Relaxed structures from a DFT study of AlMe3 adsorbed on fluorinated rutile TiO2(110), with 5.2 terminal F and 5.2 bridging F per nm²

They can include metastable forms and reference structures, such as a clean host or a free molecule. Learned potentials proposed many of the starting structures, and made any amorphous part.

A slab (AlC3F12H21O72Ti36), relaxed in r2SCAN+rVV10 with the first 54 atoms held:
145
Lattice="10.9719 0 0 3.3121 10.4601 0 0 0 32" pbc="T T F"
H 0.694 0.504 5
H 3.074 2.247 5
H 5.455 3.991 5
H 7.835 5.734 5
H 10.216 7.477 5
H 12.597 9.221 5
H 6.2 1.511 5.433
O 2.484 1.582 5.391
O 4.865 3.325 5.391
H 8.581 3.255 5.433
H 10.962 4.998 5.433
O 7.245 5.068 5.391
H 2.371 6.741 5.433
O 9.626 6.812 5.391
H 4.751 8.485 5.433
O 12.007 8.555 5.391
H 7.132 10.228 5.433
O 3.415 10.299 5.391
O 6.676 0.872 6.001
O 9.057 2.615 6.001
O 11.438 4.358 6.001
O 2.846 6.102 6.001
O 5.227 7.845 6.001
O 7.608 9.588 6.001
Ti 0 0 7.27
Ti 5.486 0 7.27
O 9.032 0.152 7.27
O 4.321 1.591 7.27
Ti 2.381 1.743 7.27
Ti 7.867 1.743 7.27
O 11.413 1.895 7.27
O 6.701 3.335 7.27
Ti 4.761 3.487 7.27
Ti 10.247 3.487 7.27
O 2.821 3.639 7.27
O 9.082 5.078 7.27
Ti 1.656 5.23 7.27
Ti 7.142 5.23 7.27
O 5.202 5.382 7.27
O 11.463 6.821 7.27
Ti 4.037 6.973 7.27
Ti 9.523 6.973 7.27
O 7.583 7.125 7.27
O 2.871 8.565 7.27
Ti 6.417 8.717 7.27
Ti 11.903 8.717 7.27
O 9.963 8.869 7.27
O 5.252 10.308 7.27
O 6.676 0.872 8.538
O 9.057 2.615 8.538
O 11.438 4.358 8.538
O 2.846 6.102 8.538
O 5.227 7.845 8.538
O 7.608 9.588 8.538
O 2.403 1.735 9.299
O 4.78 3.476 9.298
O 7.159 5.218 9.301
O 9.544 6.965 9.307
O 11.922 8.707 9.307
O 3.335 10.453 9.301
O 8.623 0.724 10.539
Ti 1.148 0.819 10.535
Ti 6.69 0.864 10.476
O 11.006 2.466 10.537
Ti 3.594 2.61 10.476
Ti 9.07 2.606 10.473
O 7.138 2.748 10.55
O 2.414 4.206 10.538
Ti 11.451 4.348 10.476
Ti 6.033 4.397 10.542
O 4.792 5.95 10.537
Ti 2.86 6.094 10.476
O 7.172 7.696 10.539
Ti 5.241 7.835 10.473
Ti 10.732 7.838 10.529
O 9.553 9.441 10.54
Ti 7.62 9.579 10.476
O 5.691 9.723 10.55
O 4.757 1.007 10.551
O 9.52 4.49 10.551
Ti 8.38 6.115 10.646
O 11.902 6.233 10.552
O 3.311 7.978 10.552
Ti 13.083 9.56 10.649
O 0.02 -0.001 11.841
O 2.402 1.744 11.843
O 4.769 3.476 11.842
O 7.152 5.222 11.84
O 9.535 6.967 11.845
O 11.921 8.714 11.846
O 6.704 0.857 12.525
O 9.075 2.602 12.528
O 11.446 4.349 12.524
O 2.866 6.099 12.525
O 5.245 7.833 12.528
O 7.625 9.566 12.524
Ti 5.478 0.025 13.71
Ti 2.374 1.718 13.701
Ti 7.913 1.692 13.716
Ti 4.806 3.496 13.71
Ti 10.233 3.518 13.712
Ti 1.699 5.185 13.71
Ti 4.024 7.004 13.716
Ti 6.463 8.666 13.712
O 9.039 0.175 13.818
O 4.362 1.547 13.768
O 11.43 1.905 13.834
O 6.721 3.307 13.825
O 2.813 3.662 13.773
O 9.109 5.036 13.812
O 5.202 5.38 13.831
O 11.492 6.796 13.818
O 7.572 7.135 13.817
O 2.917 8.535 13.812
O 9.969 8.876 13.823
O 5.288 10.292 13.829
Ti 9.563 6.982 13.935
Ti 11.9 8.691 13.939
Ti 0.039 0.007 13.965
Ti 7.14 5.208 13.972
F 6.69 0.862 15.029
F 9.074 2.606 15.035
F 11.453 4.35 15.029
F 2.861 6.091 15.029
F 5.243 7.838 15.035
F 7.625 9.579 15.029
F 2.541 1.834 15.684
F 4.651 3.378 15.669
F 7.165 5.219 15.725
F 9.519 6.943 15.691
F 11.946 8.721 15.694
F 3.327 10.444 15.721
Al 3.587 2.601 16.956
H 4.669 0.288 17.317
H 1.712 4.337 17.311
H 5.817 1.579 17.648
H 3.291 5.037 17.643
C 4.77 1.282 17.763
C 2.688 4.131 17.759
H 1.789 0.149 17.927
H 0.695 1.656 17.931
C 1.503 1.091 18.371
H 4.586 1.166 18.834
H 2.52 3.993 18.829
H 1.869 1.355 19.351

A slab (AlC3F12H21O72Ti36, net moment 1 μB), relaxed in r2SCAN+rVV10 with the first 54 atoms held:
145
Lattice="10.9719 0 0 3.3121 10.4601 0 0 0 32" pbc="T T F"
H 0.694 0.504 5
H 3.074 2.247 5
H 5.455 3.991 5
H 7.835 5.734 5
H 10.216 7.477 5
H 12.597 9.221 5
H 6.2 1.511 5.433
O 2.484 1.582 5.391
O 4.865 3.325 5.391
H 8.581 3.255 5.433
H 10.962 4.998 5.433
O 7.245 5.068 5.391
H 2.371 6.741 5.433
O 9.626 6.812 5.391
H 4.751 8.485 5.433
O 12.007 8.555 5.391
H 7.132 10.228 5.433
O 3.415 10.299 5.391
O 6.676 0.872 6.001
O 9.057 2.615 6.001
O 11.438 4.358 6.001
O 2.846 6.102 6.001
O 5.227 7.845 6.001
O 7.608 9.588 6.001
Ti 0 0 7.27
Ti 5.486 0 7.27
O 9.032 0.152 7.27
O 4.321 1.591 7.27
Ti 2.381 1.743 7.27
Ti 7.867 1.743 7.27
O 11.413 1.895 7.27
O 6.701 3.335 7.27
Ti 4.761 3.487 7.27
Ti 10.247 3.487 7.27
O 2.821 3.639 7.27
O 9.082 5.078 7.27
Ti 1.656 5.23 7.27
Ti 7.142 5.23 7.27
O 5.202 5.382 7.27
O 11.463 6.821 7.27
Ti 4.037 6.973 7.27
Ti 9.523 6.973 7.27
O 7.583 7.125 7.27
O 2.871 8.565 7.27
Ti 6.417 8.717 7.27
Ti 11.903 8.717 7.27
O 9.963 8.869 7.27
O 5.252 10.308 7.27
O 6.676 0.872 8.538
O 9.057 2.615 8.538
O 11.438 4.358 8.538
O 2.846 6.102 8.538
O 5.227 7.845 8.538
O 7.608 9.588 8.538
O 2.391 1.74 9.305
O 4.778 3.488 9.306
O 7.159 5.229 9.31
O 9.535 6.972 9.319
O 11.917 8.716 9.318
O 3.325 10.456 9.309
Ti 3.585 2.614 10.441
Ti 1.126 0.805 10.532
Ti 6.681 0.876 10.46
O 4.749 1.017 10.524
Ti 9.072 2.606 10.467
O 7.134 2.757 10.543
Ti 6.052 4.412 10.534
Ti 11.446 4.356 10.469
Ti 2.855 6.099 10.469
O 11.898 6.238 10.55
Ti 5.24 7.834 10.468
Ti 10.724 7.846 10.528
Ti 7.611 9.59 10.46
O 5.683 9.728 10.543
O 8.614 0.727 10.561
O 11.008 2.467 10.552
O 2.415 4.205 10.551
O 9.516 4.496 10.552
O 4.79 5.948 10.551
O 7.172 7.704 10.562
O 3.306 7.983 10.553
O 9.547 9.449 10.561
Ti 8.387 6.126 10.663
Ti 13.07 9.556 10.663
O 0.019 0.003 11.849
O 2.435 1.729 11.859
O 4.771 3.441 11.864
O 7.147 5.223 11.851
O 9.539 6.972 11.858
O 11.914 8.712 11.858
O 6.639 0.91 12.534
O 9.059 2.629 12.531
O 11.436 4.362 12.526
O 2.857 6.113 12.528
O 5.226 7.852 12.532
O 7.595 9.643 12.535
Ti 7.884 1.748 13.722
Ti 2.301 1.754 13.666
Ti 10.23 3.526 13.717
Ti 4.787 3.57 13.672
Ti 1.668 5.227 13.714
Ti 4.017 7.008 13.72
Ti 6.419 8.711 13.723
Ti 8.85 10.402 13.69
O 9.015 0.192 13.806
O 11.409 1.933 13.831
O 2.813 3.66 13.794
O 9.098 5.057 13.838
O 5.179 5.403 13.838
O 11.489 6.801 13.828
O 7.563 7.163 13.81
O 2.899 8.551 13.841
O 9.947 8.902 13.808
O 6.705 3.323 13.86
Ti 9.537 6.965 13.947
Ti 11.919 8.709 13.947
O 5.272 10.307 13.852
Ti 10.967 0.008 13.984
Ti 7.146 5.245 13.987
O 4.346 1.57 14.161
F 9.064 2.62 15.045
F 11.448 4.365 15.037
F 2.852 6.099 15.043
F 5.233 7.851 15.046
F 6.707 0.86 15.052
F 7.621 9.571 15.055
F 10.96 0.035 15.739
F 7.136 5.259 15.741
F 9.517 7 15.704
F 11.886 8.749 15.703
F 2.428 1.814 15.755
F 4.663 3.463 15.777
Al 4.143 1.826 16.029
H 2.276 4.212 17.111
H 5.628 0.208 17.324
H 11.37 2.508 17.255
C 4.792 0.869 17.554
H 10.797 4.109 17.724
H 3.995 0.257 17.983
C 11.48 3.303 17.996
C 1.944 3.802 18.068
H 5.129 1.565 18.326
H 2.629 2.996 18.35
H 2.059 4.591 18.812
H 11.153 2.903 18.957

A slab (F12H12O72Ti36), relaxed in r2SCAN+rVV10 with the first 54 atoms held:
132
Lattice="10.9719 0 0 3.3121 10.4601 0 0 0 28" pbc="T T F"
H 0.694 0.504 5
H 3.074 2.247 5
H 5.455 3.991 5
H 7.835 5.734 5
H 10.216 7.477 5
H 12.597 9.221 5
H 6.2 1.511 5.433
O 2.484 1.582 5.391
O 4.865 3.325 5.391
H 8.581 3.255 5.433
H 10.962 4.998 5.433
O 7.245 5.068 5.391
H 2.371 6.741 5.433
O 9.626 6.812 5.391
H 4.751 8.485 5.433
O 12.007 8.555 5.391
H 7.132 10.228 5.433
O 3.415 10.299 5.391
O 6.676 0.872 6.001
O 9.057 2.615 6.001
O 11.438 4.358 6.001
O 2.846 6.102 6.001
O 5.227 7.845 6.001
O 7.608 9.588 6.001
Ti 0 0 7.27
Ti 5.486 0 7.27
O 9.032 0.152 7.27
O 4.321 1.591 7.27
Ti 2.381 1.743 7.27
Ti 7.867 1.743 7.27
O 11.413 1.895 7.27
O 6.701 3.335 7.27
Ti 4.761 3.487 7.27
Ti 10.247 3.487 7.27
O 2.821 3.639 7.27
O 9.082 5.078 7.27
Ti 1.656 5.23 7.27
Ti 7.142 5.23 7.27
O 5.202 5.382 7.27
O 11.463 6.821 7.27
Ti 4.037 6.973 7.27
Ti 9.523 6.973 7.27
O 7.583 7.125 7.27
O 2.871 8.565 7.27
Ti 6.417 8.717 7.27
Ti 11.903 8.717 7.27
O 9.963 8.869 7.27
O 5.252 10.308 7.27
O 6.676 0.872 8.538
O 9.057 2.615 8.538
O 11.438 4.358 8.538
O 2.846 6.102 8.538
O 5.227 7.845 8.538
O 7.608 9.588 8.538
O 2.405 1.734 9.28
O 4.786 3.477 9.28
O 7.167 5.221 9.28
O 9.548 6.964 9.28
O 11.927 8.707 9.28
O 3.337 10.451 9.28
O 8.62 0.722 10.529
Ti 6.679 0.855 10.498
O 4.761 0.997 10.545
O 11 2.465 10.53
Ti 9.061 2.596 10.499
O 7.142 2.74 10.544
O 2.409 4.208 10.529
Ti 11.441 4.341 10.499
O 9.522 4.484 10.545
O 4.79 5.952 10.529
Ti 2.85 6.083 10.499
O 11.903 6.227 10.545
O 7.17 7.695 10.53
Ti 5.23 7.828 10.499
O 3.312 7.97 10.544
O 9.551 9.439 10.53
Ti 7.612 9.569 10.498
O 5.693 9.714 10.545
Ti 1.16 0.825 10.57
Ti 3.54 2.569 10.575
Ti 5.921 4.313 10.571
Ti 8.301 6.055 10.576
Ti 10.682 7.8 10.57
Ti 13.062 9.542 10.576
O 2.397 1.734 11.82
O 4.777 3.477 11.821
O 7.158 5.22 11.82
O 9.539 6.964 11.821
O 11.92 8.707 11.82
O 3.328 10.45 11.821
O 6.699 0.852 12.521
O 9.079 2.594 12.522
O 11.46 4.338 12.522
O 2.868 6.081 12.522
O 5.248 7.824 12.521
O 7.63 9.567 12.521
Ti 7.935 1.657 13.714
Ti 10.316 3.401 13.713
Ti 1.725 5.144 13.713
Ti 4.106 6.888 13.714
Ti 6.486 8.631 13.712
Ti 8.867 10.374 13.712
O 9.033 0.161 13.78
O 4.362 1.547 13.796
O 11.415 1.905 13.78
O 6.742 3.291 13.798
O 2.822 3.647 13.78
O 9.123 5.033 13.797
O 5.204 5.391 13.78
O 11.504 6.777 13.797
O 7.584 7.134 13.777
O 2.911 8.52 13.798
O 9.965 8.878 13.777
O 5.292 10.263 13.796
Ti 2.441 1.669 13.902
Ti 4.822 3.412 13.902
Ti 7.202 5.157 13.903
Ti 9.583 6.899 13.899
Ti 11.963 8.643 13.904
Ti 3.373 10.386 13.902
F 6.698 0.851 15.02
F 9.079 2.595 15.02
F 11.459 4.339 15.02
F 2.868 6.081 15.02
F 5.249 7.825 15.02
F 7.629 9.569 15.018
F 10.973 0.011 15.654
F 2.384 1.751 15.654
F 4.761 3.497 15.654
F 7.142 5.244 15.655
F 9.52 6.988 15.651
F 11.902 8.729 15.655

A slab (F12H12O72Ti36), relaxed in r2SCAN+rVV10 with the first 54 atoms held:
132
Lattice="10.9719 0 0 3.3121 10.4601 0 0 0 28" pbc="T T F"
H 0.694 0.504 5
H 3.074 2.247 5
H 5.455 3.991 5
H 7.835 5.734 5
H 10.216 7.477 5
H 12.597 9.221 5
H 6.2 1.511 5.433
O 2.484 1.582 5.391
O 4.865 3.325 5.391
H 8.581 3.255 5.433
H 10.962 4.998 5.433
O 7.245 5.068 5.391
H 2.371 6.741 5.433
O 9.626 6.812 5.391
H 4.751 8.485 5.433
O 12.007 8.555 5.391
H 7.132 10.228 5.433
O 3.415 10.299 5.391
O 6.676 0.872 6.001
O 9.057 2.615 6.001
O 11.438 4.358 6.001
O 2.846 6.102 6.001
O 5.227 7.845 6.001
O 7.608 9.588 6.001
Ti 0 0 7.27
Ti 5.486 0 7.27
O 9.032 0.152 7.27
O 4.321 1.591 7.27
Ti 2.381 1.743 7.27
Ti 7.867 1.743 7.27
O 11.413 1.895 7.27
O 6.701 3.335 7.27
Ti 4.761 3.487 7.27
Ti 10.247 3.487 7.27
O 2.821 3.639 7.27
O 9.082 5.078 7.27
Ti 1.656 5.23 7.27
Ti 7.142 5.23 7.27
O 5.202 5.382 7.27
O 11.463 6.821 7.27
Ti 4.037 6.973 7.27
Ti 9.523 6.973 7.27
O 7.583 7.125 7.27
O 2.871 8.565 7.27
Ti 6.417 8.717 7.27
Ti 11.903 8.717 7.27
O 9.963 8.869 7.27
O 5.252 10.308 7.27
O 6.676 0.872 8.538
O 9.057 2.615 8.538
O 11.438 4.358 8.538
O 2.846 6.102 8.538
O 5.227 7.845 8.538
O 7.608 9.588 8.538
O 2.398 1.733 9.28
O 4.785 3.481 9.279
O 7.159 5.22 9.28
O 9.546 6.968 9.279
O 11.921 8.707 9.279
O 3.335 10.455 9.279
O 8.62 0.728 10.53
Ti 1.209 0.865 10.541
Ti 6.684 0.87 10.497
O 4.762 1.002 10.54
O 11 2.471 10.532
Ti 9.074 2.601 10.498
O 7.142 2.745 10.543
O 2.409 4.215 10.53
Ti 5.971 4.353 10.541
Ti 11.447 4.356 10.497
O 9.523 4.489 10.54
O 4.79 5.958 10.532
Ti 2.861 6.09 10.497
O 11.904 6.232 10.542
O 7.17 7.701 10.53
Ti 5.237 7.84 10.498
Ti 10.73 7.841 10.542
O 3.312 7.975 10.54
O 9.551 9.444 10.532
Ti 7.623 9.576 10.496
O 5.693 9.719 10.542
Ti 3.588 2.61 10.601
Ti 8.351 6.095 10.602
Ti 13.111 9.582 10.602
O 2.398 1.742 11.816
O 4.773 3.482 11.816
O 7.161 5.227 11.816
O 9.535 6.969 11.816
O 11.92 8.716 11.815
O 3.325 10.453 11.816
O 6.693 0.863 12.522
O 9.073 2.607 12.522
O 11.454 4.349 12.522
O 2.863 6.092 12.521
O 5.243 7.836 12.522
O 7.624 9.579 12.522
Ti 5.488 0.012 13.713
Ti 7.903 1.708 13.714
Ti 10.238 3.514 13.714
Ti 1.701 5.183 13.713
Ti 4.03 6.995 13.713
Ti 6.449 8.686 13.714
O 9.025 0.18 13.783
O 4.361 1.552 13.781
O 11.413 1.909 13.797
O 6.734 3.305 13.793
O 2.812 3.665 13.782
O 9.123 5.038 13.78
O 5.202 5.398 13.796
O 11.494 6.795 13.793
O 7.573 7.152 13.784
O 2.91 8.522 13.778
O 9.961 8.886 13.795
O 5.286 10.278 13.791
Ti 0.025 0.015 13.9
Ti 2.384 1.718 13.902
Ti 4.802 3.481 13.9
Ti 7.133 5.223 13.903
Ti 9.557 6.977 13.902
Ti 11.909 8.688 13.902
F 6.691 0.867 15.021
F 9.072 2.609 15.021
F 11.452 4.354 15.021
F 2.862 6.093 15.021
F 5.239 7.841 15.021
F 7.622 9.582 15.021
F 2.418 1.749 15.656
F 4.755 3.468 15.654
F 7.181 5.234 15.657
F 9.521 6.952 15.656
F 11.938 8.725 15.656
F 3.313 10.43 15.654
